FeCuSbAsO6 (R3)

FeCuSbAsO6 was built from FeCuBi2O6 (R3; itself a constructed crystal) by replacing Bi by As, then replacing 50% of the As by Sb in an ordered pattern.

PBEsol: plane-wave DFT (VASP), gave the structure
CHGNet 0.3.0: machine-learned potential, relaxed for itself
HSEsol: hybrid DFT (VASP), at the PBEsol geometry

Computing times, on virtual CPUs of a shared Intel Xeon server
Method | k-points | One run
PBEsol (VASP) | 8×8×8 | 3 min on 6 CPUs
r2SCAN (VASP) | 8×8×8 | 14 min on 12 CPUs
HSEsol (VASP) | 4×4×4 | 96 min on 16 CPUs
HSE06 (VASP) | 4×4×4 | 89 min on 16 CPUs
CHGNet 0.3.0 | n/a | under 1 s on 1 CPU
One run is the wall time to compute the 10-atom cell from scratch, at fixed geometry with those k-points, plus any analysis of its bands, orbitals and charges, which differs between methods.

A machine-learned potential finds that this structure, once disturbed, distorts and gains at least 51 meV per atom. Spin-orbit coupling is left out of the properties listed below, though the crystal holds Sb. HSEsol is HSE06's screened hybrid on PBEsol in place of PBE. The spins were started parallel, and another order may lie lower. A review of the runs doubts the band gap from HSEsol (VASP) and HSE06 (VASP), as the k-points may have missed a band edge, or a crossing of bands.

The crystal is trigonal (R3). Its primitive cell in fractional coordinates:
a, b, c = 5.597, 5.597, 5.597 Å; α, β, γ = 57.51°, 57.51°, 57.51°
O 0.5989 0.9295 0.1223
O 0.9295 0.1223 0.5989
O 0.1223 0.5989 0.9295
O 0.4877 0.0608 0.6249
O 0.0608 0.6249 0.4877
O 0.6249 0.4877 0.0608
Fe 0.7973 0.7973 0.7973
Cu 0.2281 0.2281 0.2281
Sb 0.997 0.997 0.997
As 0.4634 0.4634 0.4634

Property | Method and value
Band gap (eV) | PBEsol gives 0.05, HSEsol gives 0.14
Formation energy (eV/atom) | PBEsol gives −1.084
Spin moment per atom (μB) | PBEsol gives 0.30, HSEsol gives 0.30
Volume per atom (Å³) | PBEsol gives 11.69, CHGNet 0.3.0 gives 12.13
Bulk modulus (GPa) | CHGNet 0.3.0 gives 113

The PBEsol gap is so narrow that the bands may be crossed or inverted. PBEsol+DMFT in the program w2dynamics has no result, as it moved more charge than its fixed density allows.

At 0 K, CHGNet 0.3.0 finds no imaginary vibration in a supercell of 80 atoms.